Relaxed structures: CsHO

Films of CsHO with (100) faces were cut to different thicknesses. Each has the bulk's composition, and bare surfaces. The in-plane lattice was held at the bulk's, and all atoms relaxed.

CsHO (Pnma), relaxed in HSE06:
{"group": "Pnma", "cell": {"a": 4.513, "b": 4.402, "c": 11.705}, "sites": [["Cs", "4c", 0.2475, 0.25, 0.889], ["H", "4c", 0.1461, 0.75, 0.7092], ["O", "4c", 0.2125, 0.25, 0.1474]]}

CsHO (Pnma), relaxed in PBEsol:
{"group": "Pnma", "cell": {"a": 4.389, "b": 4.302, "c": 11.116}, "sites": [["Cs", "4c", 0.2483, 0.25, 0.8886], ["H", "4c", 0.1115, 0.75, 0.7209], ["O", "4c", 0.2158, 0.25, 0.1632]]}

CsHO (Pnma), relaxed in r2SCAN:
{"group": "Pnma", "cell": {"a": 4.501, "b": 4.332, "c": 11.416}, "sites": [["Cs", "4c", 0.247, 0.25, 0.8883], ["H", "4c", 0.1239, 0.75, 0.7151], ["O", "4c", 0.2211, 0.25, 0.1559]]}

CsHO (Pnma), relaxed in r2SCAN+rVV10:
{"group": "Pnma", "cell": {"a": 4.439, "b": 4.279, "c": 11.259}, "sites": [["Cs", "4c", 0.2475, 0.25, 0.8891], ["H", "4c", 0.1148, 0.75, 0.7177], ["O", "4c", 0.2249, 0.25, 0.1587]]}

The (100) surface of CsHO (Pnma), 4.4 Å film, relaxed in HSE06:
12
Lattice="4.3993 0 0 0 11.6925 0 0 0 16.4085" pbc="T T F"
H 3.299 10.195 6.13
Cs 1.1 6.496 6.646
O 3.299 10.301 7.082
Cs 3.299 1.647 7.531
H 3.299 8.366 7.799
O 1.1 4.201 8.189
O 3.299 7.492 8.22
H 1.1 3.326 8.61
Cs 1.1 10.045 8.878
O 1.1 1.392 9.326
Cs 3.299 5.196 9.762
H 1.1 1.497 10.278

The (100) surface of CsHO (Pnma), 4.4 Å film, relaxed in PBEsol:
12
Lattice="4.3012 0 0 0 11.1156 0 0 0 16.4085" pbc="T T F"
H 3.226 9.62 6.115
Cs 1.075 6.271 6.684
O 3.226 9.697 7.083
Cs 3.226 1.599 7.454
H 3.226 8.031 7.826
O 1.075 3.937 8.064
O 3.226 7.179 8.344
H 1.075 3.085 8.583
Cs 1.075 9.517 8.955
O 1.075 1.419 9.326
Cs 3.226 4.845 9.725
H 1.075 1.496 10.294

The (100) surface of CsHO (Pnma), 4.4 Å film, relaxed in r2SCAN:
12
Lattice="4.3327 0 0 0 11.4164 0 0 0 16.4085" pbc="T T F"
H 3.25 9.85 6.138
Cs 1.083 6.581 6.73
O 3.25 9.908 7.098
Cs 3.25 1.598 7.384
O 1.083 4.06 7.876
H 3.25 8.175 8.004
H 1.083 3.241 8.404
O 3.25 7.356 8.532
Cs 1.083 9.818 9.025
O 1.083 1.508 9.311
Cs 3.25 4.836 9.678
H 1.083 1.566 10.27

The (100) surface of CsHO (Pnma), 4.4 Å film, relaxed in r2SCAN+rVV10:
12
Lattice="4.278 0 0 0 11.259 0 0 0 16.4085" pbc="T T F"
H 3.208 9.68 6.135
Cs 1.069 6.557 6.756
O 3.208 9.719 7.095
Cs 3.208 1.571 7.34
O 1.069 3.992 7.785
H 3.208 8.064 8.06
H 1.069 3.195 8.348
O 3.208 7.267 8.623
Cs 1.069 9.688 9.068
O 1.069 1.54 9.313
Cs 3.208 4.702 9.653
H 1.069 1.579 10.274

The (100) surface of CsHO (Pnma), 6.6 Å film, relaxed in HSE06:
18
Lattice="4.3993 0 0 0 11.6925 0 0 0 18.6032" pbc="T T F"
H 3.299 9.324 6.103
Cs 3.299 2.24 6.935
O 3.299 9.118 7.04
Cs 1.1 6.918 7.174
O 1.1 4.139 7.5
H 1.1 3.368 8.092
Cs 1.1 10.47 8.66
H 3.299 8.039 8.794
O 1.1 1.657 9.006
O 3.299 7.503 9.597
H 1.1 2.193 9.809
Cs 3.299 4.623 9.943
H 3.299 9.215 10.511
O 3.299 9.985 11.103
Cs 3.299 1.072 11.429
O 1.1 3.272 11.563
Cs 1.1 8.087 11.668
H 1.1 3.478 12.5

The (100) surface of CsHO (Pnma), 6.6 Å film, relaxed in PBEsol:
18
Lattice="4.3012 0 0 0 11.1156 0 0 0 18.6032" pbc="T T F"
H 3.226 8.948 6.07
O 3.226 8.906 7.041
Cs 3.226 1.894 7.054
Cs 1.075 6.546 7.117
O 1.075 3.786 7.483
H 1.075 3.079 8.185
H 3.226 7.793 8.501
Cs 1.075 9.941 8.783
O 1.075 1.654 9.302
O 3.226 7.212 9.302
Cs 3.226 4.383 9.82
H 1.075 2.236 10.102
H 3.226 8.637 10.418
O 3.226 9.344 11.12
Cs 3.226 0.988 11.486
Cs 1.075 7.452 11.549
O 1.075 3.348 11.563
H 1.075 3.39 12.533

The (100) surface of CsHO (Pnma), 6.6 Å film, relaxed in r2SCAN:
18
Lattice="4.3327 0 0 0 11.4164 0 0 0 18.6032" pbc="T T F"
H 3.25 9.229 6.047
Cs 3.25 1.936 7.008
O 3.25 9.102 7
Cs 1.083 6.752 7.077
O 1.083 3.936 7.429
H 1.083 3.226 8.095
H 3.25 7.949 8.614
Cs 1.083 10.188 8.791
O 1.083 1.65 9.221
O 3.25 7.358 9.382
Cs 3.25 4.48 9.813
H 1.083 2.241 9.989
H 3.25 8.934 10.508
O 3.25 9.644 11.174
Cs 3.25 1.044 11.527
O 1.083 3.394 11.603
Cs 1.083 7.644 11.595
H 1.083 3.521 12.556

The (100) surface of CsHO (Pnma), 6.6 Å film, relaxed in r2SCAN+rVV10:
18
Lattice="4.278 0 0 0 11.259 0 0 0 18.6032" pbc="T T F"
H 3.208 9.169 6.046
O 3.208 9.09 7.005
Cs 3.208 1.777 7.053
Cs 1.069 6.652 7.054
O 1.069 3.83 7.403
H 1.069 3.147 8.098
H 3.208 7.886 8.546
Cs 1.069 10.033 8.86
O 1.069 1.639 9.308
O 3.208 7.269 9.296
Cs 3.208 4.403 9.743
H 1.069 2.257 10.057
H 3.208 8.777 10.505
O 3.208 9.46 11.201
Cs 3.208 1.023 11.549
O 1.069 3.461 11.598
Cs 1.069 7.407 11.551
H 1.069 3.539 12.558

The (100) surface of CsHO (Pnma), 8.8 Å film, relaxed in HSE06:
24
Lattice="4.3993 0 0 0 11.6925 0 0 0 20.7978" pbc="T T F"
H 3.299 10.012 6.253
Cs 3.299 1.685 7.012
Cs 1.1 6.858 6.953
O 3.299 10.211 7.191
O 1.1 4.139 7.367
H 1.1 3.341 7.913
H 3.299 8.292 8.478
O 3.299 7.452 8.957
O 1.1 1.744 9.121
Cs 1.1 10.47 9.053
Cs 3.299 4.541 9.488
H 1.1 2.367 9.852
H 3.299 9.325 10.945
Cs 1.1 7.151 11.31
Cs 3.299 1.222 11.745
O 3.299 9.948 11.677
O 1.1 4.24 11.841
H 1.1 3.4 12.32
H 3.299 8.351 12.884
O 3.299 7.553 13.431
O 1.1 1.482 13.607
Cs 3.299 4.835 13.845
Cs 1.1 10.007 13.786
H 1.1 1.681 14.545

The (100) surface of CsHO (Pnma), 8.8 Å film, relaxed in PBEsol:
24
Lattice="4.3012 0 0 0 11.1156 0 0 0 20.7978" pbc="T T F"
H 3.226 9.339 6.251
Cs 3.226 1.711 7.053
Cs 1.075 6.682 7.083
O 3.226 9.401 7.221
O 1.075 3.877 7.343
H 1.075 3.167 8.039
H 3.226 8.022 8.469
Cs 1.075 9.983 9.133
O 3.226 7.316 9.166
O 1.075 1.817 9.282
Cs 3.226 4.336 9.505
H 1.075 2.434 10.053
H 3.226 8.682 10.744
Cs 1.075 6.78 11.293
O 3.226 9.299 11.516
O 1.075 3.799 11.632
Cs 3.226 1.132 11.665
H 1.075 3.093 12.329
H 3.226 7.948 12.759
O 3.226 7.239 13.455
O 1.075 1.715 13.577
Cs 3.226 4.433 13.714
Cs 1.075 9.405 13.744
H 1.075 1.777 14.547

The (100) surface of CsHO (Pnma), 8.8 Å film, relaxed in r2SCAN:
24
Lattice="4.3327 0 0 0 11.4164 0 0 0 20.7978" pbc="T T F"
H 3.25 9.632 6.184
Cs 3.25 1.683 7.009
Cs 1.083 6.879 7
O 3.25 9.662 7.146
O 1.083 4.027 7.275
H 1.083 3.291 7.909
H 3.25 8.171 8.497
O 3.25 7.447 9.145
Cs 1.083 10.201 9.115
O 1.083 1.767 9.192
Cs 3.25 4.46 9.456
H 1.083 2.41 9.916
H 3.25 9.007 10.881
Cs 1.083 6.956 11.342
O 3.25 9.649 11.605
Cs 3.25 1.215 11.683
O 1.083 3.969 11.653
H 1.083 3.246 12.301
H 3.25 8.126 12.889
O 3.25 7.39 13.523
O 1.083 1.755 13.652
Cs 3.25 4.538 13.798
Cs 1.083 9.733 13.788
H 1.083 1.784 14.613

The (100) surface of CsHO (Pnma), 8.8 Å film, relaxed in r2SCAN+rVV10:
24
Lattice="4.278 0 0 0 11.259 0 0 0 20.7978" pbc="T T F"
H 3.208 9.499 6.18
Cs 3.208 1.633 7.037
Cs 1.069 6.809 7.017
O 3.208 9.527 7.143
O 1.069 3.965 7.283
H 1.069 3.239 7.931
H 3.208 8.096 8.498
Cs 1.069 10.067 9.148
O 1.069 1.769 9.234
O 3.208 7.395 9.172
Cs 3.208 4.405 9.454
H 1.069 2.411 9.962
H 3.208 8.848 10.836
Cs 1.069 6.854 11.343
Cs 3.208 1.192 11.65
O 1.069 3.864 11.626
O 3.208 9.49 11.564
H 1.069 3.163 12.3
H 3.208 8.02 12.867
O 3.208 7.294 13.514
O 1.069 1.732 13.655
Cs 3.208 4.45 13.781
Cs 1.069 9.626 13.761
H 1.069 1.76 14.618

The (100) surface of CsHO (Pnma), 11.0 Å film, relaxed in PBEsol:
30
Lattice="4.3012 0 0 0 11.1156 0 0 0 22.9925" pbc="T T F"
H 3.226 9.178 6.24
Cs 3.226 1.712 7.015
Cs 1.075 6.631 7.105
O 3.226 9.157 7.212
O 1.075 3.814 7.327
H 1.075 3.1 8.018
H 3.226 7.89 8.54
Cs 1.075 9.872 9.114
O 1.075 1.701 9.224
O 3.226 7.232 9.279
Cs 3.226 4.34 9.516
H 1.075 2.351 9.976
H 3.226 8.548 10.731
Cs 3.226 1.21 11.507
O 1.075 3.6 11.48
Cs 1.075 6.767 11.486
O 3.226 9.158 11.513
H 1.075 2.99 12.261
H 3.226 7.908 13.016
Cs 1.075 9.898 13.477
O 1.075 1.674 13.713
O 3.226 7.259 13.768
Cs 3.226 4.314 13.878
H 1.075 2.332 14.453
H 3.226 8.658 14.975
O 3.226 9.372 15.665
O 1.075 3.599 15.781
Cs 3.226 1.073 15.887
Cs 1.075 7.27 15.978
H 1.075 3.621 16.752

The (100) surface of CsHO (Pnma), 11.0 Å film, relaxed in r2SCAN:
30
Lattice="4.3327 0 0 0 11.4164 0 0 0 22.9925" pbc="T T F"
H 3.25 9.478 6.142
Cs 3.25 1.691 6.954
Cs 1.083 6.828 7
O 3.25 9.416 7.102
O 1.083 3.943 7.23
H 1.083 3.224 7.882
H 3.25 8.058 8.539
Cs 1.083 10.109 9.063
O 1.083 1.667 9.15
O 3.25 7.376 9.229
Cs 3.25 4.458 9.447
H 1.083 2.353 9.837
H 3.25 8.867 10.783
Cs 3.25 1.252 11.514
O 1.083 3.789 11.471
Cs 1.083 6.961 11.479
O 3.25 9.497 11.521
H 1.083 3.159 12.209
H 3.25 8.061 13.156
Cs 1.083 10.167 13.546
O 1.083 1.667 13.764
O 3.25 7.375 13.842
Cs 3.25 4.401 13.93
H 1.083 2.35 14.453
H 3.25 8.932 15.11
O 3.25 9.651 15.762
O 1.083 3.708 15.89
Cs 3.25 1.12 15.993
Cs 1.083 7.399 16.039
H 1.083 3.77 16.85

The (100) surface of CsHO (Pnma), 11.0 Å film, relaxed in r2SCAN+rVV10:
30
Lattice="4.278 0 0 0 11.259 0 0 0 22.9925" pbc="T T F"
H 3.208 9.379 6.16
Cs 3.208 1.593 7.008
Cs 1.069 6.737 7.017
O 3.208 9.343 7.122
O 1.069 3.875 7.259
H 1.069 3.158 7.916
H 3.208 7.985 8.529
Cs 1.069 9.967 9.12
O 1.069 1.659 9.207
O 3.208 7.308 9.226
Cs 3.208 4.387 9.447
H 1.069 2.342 9.901
H 3.208 8.716 10.765
Cs 3.208 1.213 11.522
O 1.069 3.71 11.482
Cs 1.069 6.842 11.47
O 3.208 9.339 11.511
H 1.069 3.086 12.228
H 3.208 7.971 13.092
Cs 1.069 10.017 13.546
O 1.069 1.679 13.767
O 3.208 7.288 13.786
Cs 3.208 4.338 13.872
H 1.069 2.356 14.464
H 3.208 8.788 15.077
O 3.208 9.505 15.734
O 1.069 3.714 15.87
Cs 3.208 1.107 15.975
Cs 1.069 7.222 15.984
H 1.069 3.75 16.833
